Relaxed point defects in BaThV2O8 (I-4m2)

Each is one defect in a periodic cell, named by the atoms that it adds and removes. Nearby atoms may have rearranged, and its site needn't be the most stable one. Unless it was free, the lattice is the bulk crystal's, which may come from another functional.

Th in place of one V atom (Ba4O32Th5V7, charge -1), loosely relaxed in r2SCAN:
48
Lattice="0 7.5777 -6.5676 7.5777 0 -6.5676 -7.5777 0 -6.5676" pbc="T T T"
O 0.002 5.847 -17.716
V -0.001 3.804 -14.904
O -3.848 5.198 -14.12
O 3.848 5.2 -14.12
O -0.002 2.547 -13.759
O 0 5.12 -13.795
O -2.545 7.57 -12.509
O 2.541 7.57 -12.513
O -2.377 3.849 -12.154
O 2.379 3.853 -12.153
Th 0.001 3.844 -11.615
V -3.804 7.574 -11.367
V 3.797 7.573 -11.367
O 0.005 1.733 -11.145
O -0.002 6.181 -10.854
O -3.814 1.265 -10.228
O 3.803 1.266 -10.228
O -3.779 6.307 -10.223
O 3.776 6.306 -10.223
Th 0.001 0.002 -9.852
Ba -3.79 3.785 -9.853
Ba 3.786 3.785 -9.852
O -6.31 3.773 -9.478
O -1.269 3.803 -9.481
O 1.268 3.81 -9.478
O 6.31 3.78 -9.481
O -1.737 0.008 -8.558
O 1.729 0.006 -8.56
V -0.001 3.78 -8.338
Th -3.854 -0.001 -8.083
Th 3.836 0 -8.087
O 3.849 2.377 -7.55
O -3.848 2.379 -7.549
O 0.002 2.466 -7.225
O -0.006 5.039 -7.197
V -3.789 3.791 -6.569
V 3.789 3.788 -6.569
Ba -0.001 0.008 -6.507
O -5.119 -0.001 -5.911
O 5.114 0 -5.909
O -2.379 3.732 -5.586
O 2.379 3.731 -5.586
Th 0.002 3.732 -5.052
O -0.005 1.399 -4.285
V -0.004 0.001 -3.285
O -1.403 0.003 -2.284
O 1.393 0.001 -2.286
Ba 0.004 0.004 -0.065

V in place of one O atom (Ba4O31Th4V9, charge +1, atomic moments summing to 1.6 μB), loosely relaxed in r2SCAN:
48
Lattice="0 7.5777 -6.5676 7.5777 0 -6.5676 -7.5777 0 -6.5676" pbc="T T T"
O 0.407 6.144 -17.619
V 0.068 7.504 -16.515
O -1.411 7.346 -15.643
O 1.368 7.575 -15.39
Th -3.855 7.573 -14.93
V 0.129 3.834 -14.733
O 3.738 5.224 -14.134
O -4.03 5.346 -13.91
O 0.113 2.579 -13.56
O 0.201 5.095 -13.581
V -3.676 3.691 -13.063
V 3.802 3.819 -13.109
O 4.912 7.445 -12.668
V -5.388 5.739 -12.393
O -2.214 3.808 -12.12
O 2.436 3.799 -12.051
Th 0.101 3.817 -11.467
V 3.643 7.56 -11.529
O 0.056 6.173 -10.903
O -0.007 1.389 -10.847
O -4.132 6.158 -10.819
O -3.803 1.254 -10.376
O 3.558 6.303 -10.359
O 3.696 1.206 -10.197
V -0.06 7.541 -9.87
Ba -3.629 3.78 -9.817
Ba 3.884 3.787 -9.76
O 1.347 3.565 -9.356
O -6.221 3.74 -9.353
O 6.412 3.884 -9.309
O -1.108 4.123 -9.265
O -1.511 7.46 -8.93
Th 3.654 0.019 -8.157
V 0.171 3.882 -8.161
O 3.811 2.271 -7.516
O -3.837 2.419 -7.543
O -0.103 2.631 -7.008
O 0.544 5.152 -7.006
Ba -0.19 0.038 -6.639
Ba 7.368 0.116 -6.625
O -2.769 0.192 -6.36
O 2.38 0.086 -6.107
O -2.339 3.844 -5.561
O 2.354 3.756 -5.45
V -3.757 0.101 -4.946
Th 0.012 3.668 -4.843
O -0.114 1.39 -4.29
O 1.327 0.045 -2.261

V in place of one O atom (Ba4O31Th4V9, charge +3, atomic moments summing to 3.3 μB), loosely relaxed in r2SCAN:
48
Lattice="0 7.5777 -6.5676 7.5777 0 -6.5676 -7.5777 0 -6.5676" pbc="T T T"
O 0.146 6.033 -17.536
V -0.036 7.423 -16.48
O -1.554 7.436 -15.612
O 1.267 7.425 -15.369
V 0.246 3.684 -14.686
O 3.775 5.34 -14.065
O -3.872 5.274 -13.845
O 0.345 2.436 -13.508
O 0.219 4.953 -13.541
Ba -0.342 7.458 -13.156
Ba 7.239 7.558 -13.173
V -3.565 3.652 -13.06
V 3.888 3.9 -13.115
V -5.28 5.612 -12.591
O -2.154 3.676 -12.12
O 2.554 3.775 -12.035
Th 0.253 3.694 -11.43
O -4.492 6.338 -11.061
O 0.087 1.275 -10.863
O 0.075 6.048 -10.848
O -3.9 1.503 -10.472
O 3.462 6.53 -10.396
O 3.642 1.326 -10.115
Ba 3.975 4.014 -9.783
Ba -3.544 4.099 -9.82
V -0.083 7.43 -9.837
O -6.151 3.69 -9.376
O 1.47 3.45 -9.275
O 6.483 3.631 -9.22
O -1.004 3.948 -9.217
O -1.573 7.331 -8.96
O 1.29 7.574 -8.766
Th -3.875 0.335 -8.513
Th 3.554 0.082 -8.17
V 0.27 3.749 -8.11
O -3.746 2.577 -7.656
O 3.987 2.367 -7.58
O 0.004 2.516 -6.953
O 0.638 5.058 -6.931
O -2.992 0.336 -6.343
O 2.26 0.27 -6.181
O 4.789 0.053 -6.137
O -2.252 3.875 -5.567
O 2.552 3.708 -5.494
V 3.512 0.186 -5.025
V -4.089 0.439 -5.029
Th 0.004 3.536 -4.753
O -0.143 1.266 -4.277

V in place of one O atom (Ba4O31Th4V9, charge +5), loosely relaxed in r2SCAN:
48
Lattice="0 7.5777 -6.5676 7.5777 0 -6.5676 -7.5777 0 -6.5676" pbc="T T T"
O 0.694 6.132 -17.773
V 0.14 7.511 -16.556
O -1.347 7.317 -15.781
O 1.386 7.572 -15.405
V 0.211 3.774 -14.713
O 3.752 5.26 -14.084
O -4.035 5.333 -13.777
O 0.247 5.054 -13.591
O 0.283 2.546 -13.519
Ba -0.281 7.551 -13.253
V -3.627 3.759 -13.054
V 3.826 3.836 -13.097
O 4.807 7.512 -12.63
V -5.589 5.578 -12.337
O -2.204 3.785 -12.149
O -5.122 3.829 -12.006
O 2.497 3.81 -12.021
Th 0.214 3.805 -11.481
O -4.226 6.146 -11.03
O 0.106 1.377 -10.869
O 0.029 6.091 -10.898
O -3.913 1.375 -10.387
O 3.446 6.425 -10.307
O 3.75 1.192 -10.222
V -0.147 7.423 -9.852
Ba -3.542 3.892 -9.76
Ba 3.908 3.91 -9.771
O -6.222 3.696 -9.428
O 1.413 3.452 -9.337
O 6.424 3.718 -9.223
O -1.016 4.088 -9.193
O -1.614 7.318 -8.944
Th -4.003 0.188 -8.441
V 0.283 3.862 -8.164
Th 3.625 0.009 -8.084
O -3.87 2.445 -7.559
O 3.895 2.405 -7.496
O 0.821 5.289 -7.086
O 0.04 2.677 -6.953
Ba 7.207 0.152 -6.648
O -2.907 0.272 -6.328
O 2.296 0.185 -6.122
O -2.309 3.815 -5.541
V -3.897 0.153 -4.974
V 3.525 0.073 -4.948
Th -0.148 3.408 -4.714
O -0.277 1.242 -4.31
O 1.232 0.047 -2.237

V in place of one O atom (Ba4O31Th4V9, charge +2, atomic moments summing to 1 μB), loosely relaxed in r2SCAN:
48
Lattice="0 7.5777 -6.5676 7.5777 0 -6.5676 -7.5777 0 -6.5676" pbc="T T T"
O 0.211 6.124 -17.564
V 0.003 7.497 -16.477
O -1.481 7.424 -15.578
O 1.316 7.504 -15.375
V 0.158 3.839 -14.687
O 3.764 5.244 -14.128
O -3.972 5.276 -13.966
O 0.193 2.585 -13.518
O 0.171 5.099 -13.535
V -3.601 3.614 -13.06
V 3.837 3.841 -13.114
V -5.276 5.569 -12.659
O 4.898 7.475 -12.691
O -2.18 3.751 -12.095
O 2.471 3.81 -12.061
Th 0.168 3.823 -11.448
O -4.312 6.071 -11.061
O 0.076 6.175 -10.863
O -0.001 1.38 -10.814
O -3.822 1.307 -10.437
O 3.566 6.349 -10.364
O 3.582 1.146 -10.199
Ba 3.89 3.785 -9.795
Ba -3.624 3.854 -9.809
V -0.036 7.545 -9.834
O 1.363 3.521 -9.32
O -6.21 3.791 -9.331
O 6.421 3.822 -9.248
O -1.082 4.143 -9.216
O -1.498 7.465 -8.918
Th -3.809 0.128 -8.431
Th 3.625 0.01 -8.16
V 0.201 3.885 -8.142
O 3.833 2.257 -7.561
O -3.793 2.451 -7.571
O -0.079 2.666 -6.977
O 0.644 5.201 -6.998
Ba -0.219 0.047 -6.592
Ba 7.355 0.127 -6.584
O -2.83 0.208 -6.337
O 2.359 0.092 -6.135
O -2.309 3.858 -5.556
O 2.414 3.716 -5.456
V 3.624 0.002 -4.996
V -3.933 0.11 -5.028
Th 0.004 3.679 -4.759
O -0.089 1.402 -4.252
O 1.348 0.046 -2.214

V in place of one O atom (Ba4O31Th4V9, charge +4, atomic moments summing to 2.6 μB), loosely relaxed in r2SCAN:
48
Lattice="0 7.5777 -6.5676 7.5777 0 -6.5676 -7.5777 0 -6.5676" pbc="T T T"
O 0.388 5.92 -17.678
V 0.044 7.306 -16.537
O -1.487 7.285 -15.727
O 1.306 7.384 -15.374
V 0.239 3.578 -14.693
O 3.732 5.436 -13.994
O -3.99 5.339 -13.792
O 0.296 4.863 -13.573
O 0.284 2.342 -13.486
Ba -0.34 7.354 -13.189
Ba 7.133 7.485 -13.194
V 3.876 3.957 -13.091
V -3.591 3.8 -13.039
V -5.568 5.523 -12.4
O -2.163 3.844 -12.122
O 2.56 3.744 -12.004
O -5.069 3.806 -11.959
Th 0.255 3.617 -11.441
O -4.545 6.523 -11.085
O 0.133 1.159 -10.89
O 0.152 5.954 -10.842
O -3.876 1.638 -10.44
O 3.382 6.677 -10.421
O 3.965 1.395 -10.134
Ba -3.511 4.241 -9.768
Ba 3.948 4.158 -9.759
V -0.072 7.32 -9.825
O -6.165 3.515 -9.38
O 1.502 3.287 -9.301
O -0.976 3.82 -9.262
O 6.459 3.585 -9.22
O -1.58 7.184 -8.988
O 1.278 7.572 -8.72
Th -3.915 0.427 -8.521
V 0.297 3.644 -8.156
Th 3.53 0.187 -8.133
O -3.743 2.659 -7.665
O 3.94 2.505 -7.554
O 0.681 5.041 -7.079
O 0.03 2.461 -6.939
O -2.988 0.415 -6.386
O 2.213 0.479 -6.18
O 4.722 0.176 -6.14
O -2.255 3.92 -5.551
V 3.456 0.354 -5.016
V -3.929 0.491 -4.963
Th -0.078 3.362 -4.724
O -0.202 1.136 -4.285

V in place of one Ba atom (Ba3O32Th4V9, charge +3), loosely relaxed in r2SCAN:
48
Lattice="0 7.5777 -6.5676 7.5777 0 -6.5676 -7.5777 0 -6.5676" pbc="T T T"
O 0.006 6.203 -17.6
V 0.003 7.569 -16.507
Th -3.893 7.574 -14.885
Th 3.883 7.575 -14.887
V -0.002 3.118 -14.727
O -3.83 5.206 -14.095
O 3.827 5.206 -14.096
O -0.003 1.496 -13.777
O -0.003 4.385 -13.595
V -3.785 3.785 -13.092
V 3.781 3.786 -13.092
V 0 0.018 -12.797
O -2.971 7.576 -12.71
O 2.979 7.576 -12.706
O -5.734 7.576 -12.493
O -2.352 3.784 -12.089
O 2.349 3.788 -12.088
V -4.202 7.575 -11.521
V 4.206 7.576 -11.513
Th -0.002 3.856 -11.347
O 0.006 1.339 -11.069
O -0.003 6.186 -10.994
O -3.574 1.244 -10.376
O 3.567 1.243 -10.382
O -4.008 6.33 -10.38
O 4.014 6.329 -10.376
Ba -3.788 3.787 -9.81
Ba 3.786 3.786 -9.807
O -6.338 3.386 -9.273
O 6.335 3.385 -9.275
O -1.241 4.212 -9.272
O 1.239 4.215 -9.272
O 1.473 7.576 -9.054
O -1.375 0.003 -8.926
O 1.377 0.003 -8.918
V -0.002 4.482 -8.153
O -3.841 2.365 -7.527
O 3.836 2.365 -7.529
O -0.004 6.088 -7.193
O 0.001 3.205 -7.031
Ba -0.007 0.007 -6.661
O 5.742 0.002 -5.912
O -2.364 3.786 -5.525
O 2.36 3.785 -5.524
Th -0.001 3.735 -4.785
O -0.004 1.397 -4.42
V -0.003 0.002 -3.371
O -1.48 0.001 -2.487

V in place of one Ba atom (Ba3O32Th4V9, charge +2, atomic moments summing to 0.9 μB), loosely relaxed in r2SCAN:
48
Lattice="0 7.5777 -6.5676 7.5777 0 -6.5676 -7.5777 0 -6.5676" pbc="T T T"
O 0.004 6.242 -17.641
Th -3.907 7.572 -14.858
Th 3.901 7.572 -14.86
V -0.002 3.171 -14.697
O -3.819 5.2 -14.096
O 3.816 5.2 -14.096
O -0.005 1.628 -13.718
O -0.001 4.464 -13.577
V -3.787 3.786 -13.089
V 3.784 3.787 -13.088
V -0.001 0.019 -12.797
O -2.883 7.575 -12.722
O 2.885 7.574 -12.72
O -5.58 7.571 -12.617
O 5.583 7.573 -12.609
O -2.355 3.784 -12.088
O 2.353 3.787 -12.087
V -4.151 7.571 -11.548
V 4.152 7.573 -11.545
Th -0.001 3.85 -11.341
O 0.003 1.329 -11.092
O -0.001 6.19 -10.979
O -3.593 1.242 -10.384
O 3.584 1.241 -10.388
O -3.99 6.326 -10.385
O 3.996 6.326 -10.385
V 0.002 0.001 -9.945
Ba -3.787 3.783 -9.809
Ba 3.786 3.782 -9.809
O -6.339 3.418 -9.267
O 6.336 3.42 -9.269
O -1.241 4.178 -9.27
O 1.24 4.177 -9.268
O -1.371 0.005 -8.93
O 1.373 0.006 -8.927
V -0.001 4.418 -8.122
O -3.824 2.372 -7.524
O 3.822 2.37 -7.526
O -0.001 5.935 -7.139
O 0 3.113 -7.009
Ba -0.002 0.019 -6.658
O -2.361 3.791 -5.522
O 2.36 3.79 -5.522
Th -0.001 3.749 -4.786
O -0.003 1.405 -4.401
V -0.002 0.005 -3.352
O -1.459 0.003 -2.447
O 1.454 0.001 -2.445

V in place of one Th atom (Ba4O32Th3V9, charge +1), loosely relaxed in r2SCAN:
48
Lattice="0 7.5777 -6.5676 7.5777 0 -6.5676 -7.5777 0 -6.5676" pbc="T T T"
O 0.069 6.233 -17.373
Th 4.065 7.54 -14.82
V -0.278 3.724 -14.462
O -3.838 5.117 -14.082
O -0.653 2.31 -13.559
Ba -7.335 7.47 -13.171
Ba 0.191 7.498 -13.133
O -0.308 4.559 -12.758
O 2.732 7.487 -12.755
O -2.358 7.428 -12.72
O 5.239 7.572 -12.674
O 2.551 3.739 -12.461
O -2.637 3.404 -12.111
V -0.93 3.238 -11.724
V 3.951 7.543 -11.539
O -0.209 1.58 -11.071
O 0.331 6.514 -10.723
O -3.654 1.274 -10.424
O 4.142 1.254 -10.36
O -3.726 6.309 -10.36
O 3.971 6.329 -10.312
O -1.002 3.797 -10.065
Ba 3.503 3.782 -10.002
V 0.023 0.157 -9.939
Ba -4.044 3.792 -9.881
O 6.179 4.021 -9.13
O 1.442 0.232 -9.02
O -1.288 0.058 -8.858
O -6.451 3.69 -8.795
O 1.397 3.835 -8.62
Th -3.655 0.077 -8.248
V -0.186 3.782 -8.248
O 3.612 2.325 -7.672
O -3.46 2.368 -7.725
O -3.504 5.209 -7.7
O -0.354 2.49 -7.175
O -0.388 4.997 -7.046
V 3.499 3.682 -6.669
V -3.595 3.777 -6.694
O -4.853 0.171 -6.092
O 2.121 3.759 -5.628
O -2.359 3.778 -5.449
V -3.581 0.001 -4.956
Th -0.209 3.857 -4.895
O 0.079 1.661 -4.335
V 0.197 0.283 -3.238
O -1.246 0.097 -2.257
O 1.637 0.332 -2.232

Th in place of one Ba atom (Ba7O64Th9V16, charge +2), loosely relaxed in r2SCAN:
96
Lattice="7.5777 -7.5777 6.5676 7.5777 7.5777 6.5676 -7.5777 -7.5777 6.5676" pbc="T T T"
O 0.004 -1.336 2.101
V 0.003 0.002 3.229
O -1.25 -3.738 3.742
O 1.251 -3.738 3.744
O 1.395 0.003 4.218
V 0 -3.767 4.923
Th 3.816 0.001 4.94
O -3.805 -5.219 5.573
O 3.809 -5.22 5.572
O 3.806 -2.375 5.576
O 3.803 2.375 5.576
O -0.002 -5.04 6.077
O 0.001 -2.529 6.114
Th -7.576 -7.576 6.568
Ba 0.002 -7.575 6.575
V -3.797 -3.798 6.564
V 3.801 -3.799 6.564
Ba 0.002 0.003 6.568
V 3.799 3.799 6.564
O -2.658 -7.574 7.045
O 2.663 -7.578 7.043
O 2.536 -0.001 7.013
O -5.258 -7.577 7.061
O 5.263 -7.579 7.063
O 5.048 0.002 7.051
O -2.374 -3.801 7.553
O 2.376 -3.802 7.552
O 5.221 -3.806 7.558
O 5.22 3.808 7.556
V -3.92 -7.576 8.212
V 3.924 -7.578 8.212
Th 0.001 -3.812 8.187
Th 7.579 -3.776 8.227
V 3.776 0 8.203
Th 7.579 3.781 8.223
O 7.581 -6.236 8.669
O 7.58 -1.415 8.848
O 7.581 1.421 8.848
O 0.003 -8.996 8.854
O 0.002 -6.153 8.854
O 0 -1.39 8.916
O -3.855 -8.827 9.367
O 3.856 -8.829 9.367
O -3.856 -6.326 9.368
O 3.86 -6.328 9.367
O 3.744 -1.25 9.384
O 3.745 1.249 9.385
V 0.002 -7.574 9.843
Ba 3.791 -3.786 9.848
V 7.58 0.003 9.844
Ba 3.792 3.785 9.848
V 0.001 0.001 9.906
O -1.25 -11.431 10.335
O 1.253 -11.432 10.335
O 6.328 -3.832 10.314
O 8.829 -3.833 10.314
O -1.251 -3.718 10.331
O 1.251 -3.719 10.331
O -1.418 -7.575 10.832
O 1.423 -7.574 10.832
O 6.187 -7.576 10.784
O 6.161 0.002 10.841
O 8.998 0.002 10.841
O 1.339 0.001 11.036
V 0.002 -11.499 11.488
Th 3.766 -7.578 11.507
V 7.578 -3.804 11.494
V 0 -3.652 11.484
Th 3.802 0.001 11.471
Th 11.357 0 11.47
O 3.778 -9.952 12.144
O 3.776 -5.202 12.143
O 3.774 -2.357 12.14
O 11.384 -2.358 12.14
O 0 -12.838 12.643
O -0.002 -4.915 12.648
O 0.001 -2.315 12.642
O 0.003 -10.238 12.655
O 7.577 -5.043 12.684
O 7.58 -2.533 12.65
Ba 0.002 -7.576 13.11
V 3.781 -3.778 13.132
O 2.533 -7.58 13.617
O 5.045 -7.577 13.58
O 2.36 -11.384 14.125
O 2.36 -3.77 14.123
O 5.204 -3.774 14.121
O 9.953 -3.776 14.12
V 3.804 -7.578 14.77
Th 7.579 -3.76 14.758
O 7.578 -6.183 15.486
O 3.837 -8.827 15.951
O 3.835 -6.328 15.951
Ba 3.787 -11.363 16.415
Ba 3.787 -3.792 16.416
O 6.241 -7.577 17.604
